Relaxed structures from a DFT study of Al on Si's site in HfSiO4 (I41/amd)

They can include metastable forms, forms that only their symmetry keeps from distorting, and reference structures, such as a clean host or a free molecule. Many lattices were held, and may come from another functional. Learned potentials proposed many of the starting structures, and made any amorphous part.

A supercell with the defect (1 Al, 16 Hf, 64 O and 15 Si atoms, charge -1), relaxed in r2SCAN:
96
Lattice="-6.5812 -6.5812 -5.9708 -6.5812 6.5812 5.9708 -6.5812 6.5812 -5.9708" pbc="T T T"
O -13.172 0.428 -10.778
Si -13.165 1.645 -9.707
O -14.361 1.645 -8.61
O -11.943 1.646 -8.633
Hf -9.872 1.645 -8.21
O -9.872 -2.844 -7.809
O -9.871 -0.426 -7.786
O -9.872 3.717 -7.786
O -16.453 3.727 -7.742
O -13.161 3.723 -7.134
Si -9.872 -1.647 -6.713
Hf -13.164 1.646 -6.724
Si -9.872 4.938 -6.713
Si -16.453 4.952 -6.695
O -11.084 1.645 -6.307
O -8.66 1.645 -6.307
O -11.088 -1.655 -5.642
O -8.655 -1.654 -5.641
O -11.088 4.945 -5.642
O -8.655 4.945 -5.641
O -17.671 4.956 -5.623
O -15.235 4.957 -5.623
Hf -6.588 -1.652 -5.224
Si -9.872 1.645 -5.222
Hf -13.156 4.942 -5.224
Hf -6.587 4.942 -5.224
O -6.591 -3.72 -4.807
O -13.142 0.428 -4.825
O -6.602 0.427 -4.825
O -13.142 2.863 -4.825
O -6.601 2.863 -4.826
O -13.153 7.01 -4.807
O -9.872 0.429 -4.151
O -9.872 2.862 -4.151
O -16.454 7.014 -4.141
O -9.872 6.969 -4.043
Si -13.147 1.645 -3.753
Si -6.597 1.645 -3.753
Hf -9.872 -1.675 -3.704
Hf -16.453 4.935 -3.725
Hf -9.872 4.965 -3.705
Si -13.161 8.227 -3.736
O -7.792 -1.637 -3.315
O -5.368 -1.646 -3.315
O -14.375 4.937 -3.315
O -11.952 4.928 -3.315
O -7.792 4.927 -3.315
O -5.368 4.937 -3.314
O -14.372 1.645 -2.707
O -11.942 1.646 -2.666
O -7.802 1.645 -2.666
O -5.372 1.646 -2.707
O -14.382 8.227 -2.663
O -11.964 8.227 -2.64
Hf -9.872 8.227 -2.257
Si -6.581 -1.645 -2.239
Hf -9.872 1.645 -2.239
Hf -3.291 1.645 -2.221
Si -13.162 4.936 -2.239
Si -6.581 4.936 -2.239
O -9.871 -0.425 -1.812
O -3.29 -0.447 -1.838
O -9.872 3.715 -1.812
O -9.871 6.145 -1.771
O -6.59 -0.434 -1.163
O -13.155 3.725 -1.163
O -6.59 3.726 -1.163
O -13.164 6.149 -1.164
O -6.58 6.15 -1.164
O -13.164 10.304 -1.163
Hf -13.192 1.645 -0.773
Hf -6.552 1.646 -0.774
Hf -13.161 8.226 -0.753
Si -9.872 4.92 -0.725
O -4.548 1.645 -0.435
O -2.033 1.645 -0.435
O -11.089 1.645 -0.327
O -8.655 1.645 -0.327
O -11.094 8.226 -0.322
O -8.649 8.227 -0.321
O -11.09 4.916 0.347
O -8.654 4.916 0.348
Si -9.872 1.645 0.744
Al -3.291 1.645 0.746
Hf -6.575 4.93 0.746
Si -9.872 8.227 0.746
O -6.572 2.862 1.163
O -9.872 2.858 1.829
O -9.872 7.004 1.814
O -9.872 9.449 1.814
O -3.291 2.903 1.928
Hf -9.872 4.937 2.246
O -7.794 4.935 2.656
O -5.37 4.944 2.656
Si -6.581 4.936 3.732
O -6.573 6.147 4.807

A supercell with the defect (1 Al, 16 Hf, 64 O and 15 Si atoms, charge -1), relaxed in HSE06:
96
Lattice="-6.5812 -6.5812 -5.9708 -6.5812 6.5812 5.9708 -6.5812 6.5812 -5.9708" pbc="T T T"
O -13.173 0.431 -10.78
Si -13.164 1.645 -9.707
O -14.358 1.645 -8.608
O -11.946 1.645 -8.631
Hf -9.872 1.645 -8.21
O -9.872 -2.841 -7.812
O -9.872 -0.429 -7.788
O -9.872 3.719 -7.788
O -16.454 3.729 -7.744
O -13.161 3.726 -7.132
Si -9.872 -1.647 -6.713
Hf -13.164 1.646 -6.724
Si -9.872 4.937 -6.713
Si -16.453 4.951 -6.695
O -11.081 1.646 -6.309
O -8.662 1.646 -6.309
O -11.086 -1.657 -5.64
O -8.658 -1.656 -5.64
O -11.086 4.946 -5.64
O -8.658 4.946 -5.64
O -17.669 4.955 -5.621
O -15.238 4.955 -5.622
Hf -6.588 -1.652 -5.224
Si -9.872 1.646 -5.222
Hf -13.156 4.943 -5.224
Hf -6.588 4.943 -5.224
O -6.591 -3.722 -4.809
O -13.142 0.43 -4.827
O -6.601 0.43 -4.827
O -13.143 2.86 -4.827
O -6.601 2.861 -4.827
O -13.152 7.012 -4.809
O -9.872 0.431 -4.149
O -9.872 2.86 -4.149
O -16.453 7.017 -4.14
O -9.872 6.971 -4.039
Si -13.147 1.645 -3.753
Si -6.597 1.645 -3.753
Hf -9.872 -1.677 -3.704
Hf -16.453 4.934 -3.725
Hf -9.872 4.968 -3.704
Si -13.161 8.226 -3.736
O -7.789 -1.638 -3.317
O -5.371 -1.646 -3.317
O -14.373 4.938 -3.317
O -11.955 4.929 -3.316
O -7.789 4.93 -3.316
O -5.371 4.938 -3.317
O -14.368 1.645 -2.705
O -11.944 1.645 -2.665
O -7.799 1.645 -2.665
O -5.375 1.645 -2.704
O -14.379 8.226 -2.66
O -11.967 8.226 -2.637
Hf -9.872 8.226 -2.259
Si -6.581 -1.645 -2.239
Hf -9.872 1.645 -2.239
Hf -3.29 1.645 -2.219
Si -13.163 4.937 -2.239
Si -6.581 4.936 -2.239
O -9.872 -0.428 -1.813
O -3.291 -0.45 -1.84
O -9.872 3.718 -1.813
O -9.872 6.142 -1.774
O -6.588 -0.437 -1.161
O -13.156 3.728 -1.162
O -6.588 3.728 -1.162
O -13.164 6.147 -1.161
O -6.58 6.147 -1.161
O -13.164 10.307 -1.161
Hf -13.194 1.646 -0.774
Hf -6.549 1.645 -0.774
Hf -13.161 8.227 -0.753
Si -9.872 4.92 -0.724
O -4.546 1.646 -0.44
O -2.035 1.647 -0.44
O -11.086 1.646 -0.329
O -8.657 1.646 -0.329
O -11.092 8.227 -0.323
O -8.652 8.227 -0.323
O -11.087 4.916 0.349
O -8.657 4.916 0.349
Si -9.872 1.646 0.744
Al -3.29 1.646 0.746
Hf -6.575 4.929 0.746
Si -9.872 8.227 0.746
O -6.571 2.859 1.162
O -9.872 2.855 1.831
O -9.872 7.007 1.816
O -9.872 9.447 1.816
O -3.291 2.901 1.933
Hf -9.872 4.938 2.246
O -7.792 4.935 2.654
O -5.373 4.943 2.654
Si -6.582 4.936 3.732
O -6.575 6.144 4.809

A supercell with the defect (1 Al, 16 Hf, 64 O and 15 Si atoms, charge -1), relaxed in PBEsol:
96
Lattice="-6.5812 -6.5812 -5.9708 -6.5812 6.5812 5.9708 -6.5812 6.5812 -5.9708" pbc="T T T"
O -13.173 0.427 -10.788
Si -13.165 1.645 -9.707
O -14.364 1.645 -8.601
O -11.942 1.645 -8.624
Hf -9.872 1.645 -8.21
O -9.872 -2.846 -7.819
O -9.872 -0.424 -7.796
O -16.454 3.724 -7.751
O -9.872 3.715 -7.796
O -13.161 3.72 -7.125
Si -9.872 -1.648 -6.713
Hf -13.163 1.645 -6.724
Si -9.872 4.938 -6.713
Si -16.454 4.952 -6.696
O -11.086 1.646 -6.317
O -8.657 1.646 -6.317
O -11.091 -1.656 -5.632
O -8.653 -1.656 -5.632
O -11.091 4.946 -5.632
O -8.654 4.946 -5.632
O -17.674 4.957 -5.614
O -15.233 4.956 -5.614
Hf -6.588 -1.652 -5.224
Si -9.872 1.645 -5.222
Hf -13.156 4.942 -5.224
Hf -6.588 4.943 -5.224
O -6.591 -3.717 -4.817
O -13.141 0.425 -4.835
O -6.602 0.425 -4.834
O -13.142 2.866 -4.834
O -6.602 2.866 -4.834
O -13.152 7.008 -4.817
O -9.872 0.426 -4.142
O -9.872 2.865 -4.142
O -16.453 7.012 -4.132
O -9.873 6.969 -4.035
Si -13.146 1.645 -3.753
Si -6.597 1.645 -3.753
Hf -9.872 -1.675 -3.705
Hf -16.453 4.935 -3.725
Hf -9.872 4.965 -3.705
Si -13.16 8.227 -3.736
O -7.794 -1.637 -3.324
O -5.366 -1.647 -3.324
O -14.378 4.938 -3.324
O -11.95 4.928 -3.324
O -7.794 4.928 -3.324
O -5.366 4.938 -3.324
O -14.374 1.646 -2.698
O -11.94 1.645 -2.656
O -7.804 1.645 -2.656
O -5.37 1.645 -2.697
O -14.384 8.227 -2.653
O -11.961 8.226 -2.63
Hf -9.872 8.226 -2.255
Si -6.581 -1.645 -2.239
Hf -9.872 1.645 -2.239
Hf -3.291 1.645 -2.223
Si -13.163 4.936 -2.239
Si -6.582 4.936 -2.239
O -9.872 -0.423 -1.822
O -3.291 -0.444 -1.848
O -9.872 3.713 -1.822
O -9.872 6.147 -1.78
O -6.59 -0.432 -1.154
O -13.154 3.723 -1.154
O -6.59 3.723 -1.154
O -13.165 6.152 -1.154
O -6.58 6.152 -1.153
O -13.165 10.302 -1.154
Hf -13.192 1.646 -0.773
Hf -6.552 1.646 -0.773
Hf -13.162 8.227 -0.753
Si -9.872 4.92 -0.725
O -4.548 1.646 -0.443
O -2.033 1.646 -0.443
O -11.091 1.646 -0.336
O -8.652 1.646 -0.336
O -11.097 8.227 -0.331
O -8.647 8.227 -0.331
O -11.092 4.915 0.356
O -8.652 4.915 0.356
Si -9.872 1.645 0.744
Al -3.291 1.645 0.746
Hf -6.575 4.93 0.746
Si -9.872 8.227 0.746
O -6.571 2.864 1.154
O -9.872 2.86 1.839
O -9.872 7.002 1.823
O -9.872 9.451 1.823
O -3.291 2.903 1.936
Hf -9.872 4.937 2.246
O -7.797 4.934 2.646
O -5.369 4.944 2.647
Si -6.581 4.936 3.732
O -6.573 6.149 4.817

A supercell with the defect (1 Al, 16 Hf, 64 O and 15 Si atoms, charge -1), relaxed in RPBE:
96
Lattice="-6.5812 -6.5812 -5.9708 -6.5812 6.5812 5.9708 -6.5812 6.5812 -5.9708" pbc="T T T"
O -13.173 0.423 -10.778
Si -13.165 1.645 -9.707
O -14.368 1.645 -8.612
O -11.938 1.645 -8.634
Hf -9.872 1.645 -8.21
O -9.872 -2.85 -7.808
O -9.872 -0.421 -7.785
O -9.872 3.712 -7.785
O -16.453 3.72 -7.741
O -13.161 3.717 -7.135
Si -9.872 -1.648 -6.713
Hf -13.164 1.645 -6.724
Si -9.872 4.938 -6.713
Si -16.453 4.951 -6.696
O -11.09 1.646 -6.307
O -8.654 1.645 -6.307
O -11.094 -1.656 -5.642
O -8.65 -1.656 -5.642
O -11.094 4.946 -5.642
O -8.65 4.947 -5.642
O -17.677 4.956 -5.625
O -15.23 4.956 -5.625
Hf -6.588 -1.652 -5.224
Si -9.872 1.645 -5.222
Hf -13.156 4.942 -5.224
Hf -6.588 4.942 -5.224
O -6.592 -3.714 -4.807
O -13.142 0.422 -4.824
O -6.602 0.422 -4.824
O -13.142 2.869 -4.824
O -6.602 2.869 -4.824
O -13.152 7.004 -4.807
O -9.872 0.422 -4.153
O -9.872 2.869 -4.152
O -16.453 7.008 -4.142
O -9.873 6.965 -4.047
Si -13.147 1.645 -3.753
Si -6.597 1.645 -3.753
Hf -9.872 -1.674 -3.705
Hf -16.453 4.935 -3.725
Hf -9.872 4.965 -3.705
Si -13.16 8.226 -3.736
O -7.798 -1.636 -3.314
O -5.362 -1.646 -3.314
O -14.382 4.938 -3.314
O -11.946 4.926 -3.314
O -7.798 4.927 -3.314
O -5.362 4.938 -3.314
O -14.379 1.645 -2.708
O -11.936 1.645 -2.666
O -7.807 1.645 -2.666
O -5.365 1.645 -2.707
O -14.387 8.227 -2.663
O -11.957 8.226 -2.64
Hf -9.872 8.226 -2.257
Si -6.582 -1.645 -2.239
Hf -9.872 1.645 -2.239
Hf -3.291 1.645 -2.221
Si -13.162 4.936 -2.239
Si -6.582 4.936 -2.239
O -9.872 -0.419 -1.811
O -3.291 -0.44 -1.837
O -9.872 3.71 -1.812
O -9.872 6.152 -1.77
O -6.591 -0.429 -1.164
O -13.153 3.72 -1.164
O -6.591 3.72 -1.164
O -13.164 6.155 -1.164
O -6.58 6.155 -1.164
O -13.164 10.298 -1.164
Hf -13.191 1.645 -0.773
Hf -6.552 1.645 -0.773
Hf -13.161 8.227 -0.753
Si -9.872 4.92 -0.725
O -4.552 1.646 -0.431
O -2.029 1.646 -0.431
O -11.095 1.645 -0.326
O -8.648 1.646 -0.325
O -11.1 8.227 -0.321
O -8.643 8.227 -0.321
O -11.096 4.915 0.346
O -8.648 4.915 0.346
Si -9.872 1.645 0.744
Al -3.291 1.645 0.746
Hf -6.575 4.93 0.746
Si -9.872 8.227 0.746
O -6.57 2.868 1.164
O -9.872 2.863 1.829
O -9.872 6.998 1.813
O -9.872 9.455 1.813
O -3.291 2.907 1.924
Hf -9.872 4.937 2.246
O -7.8 4.935 2.657
O -5.365 4.945 2.657
Si -6.581 4.936 3.732
O -6.572 6.152 4.807
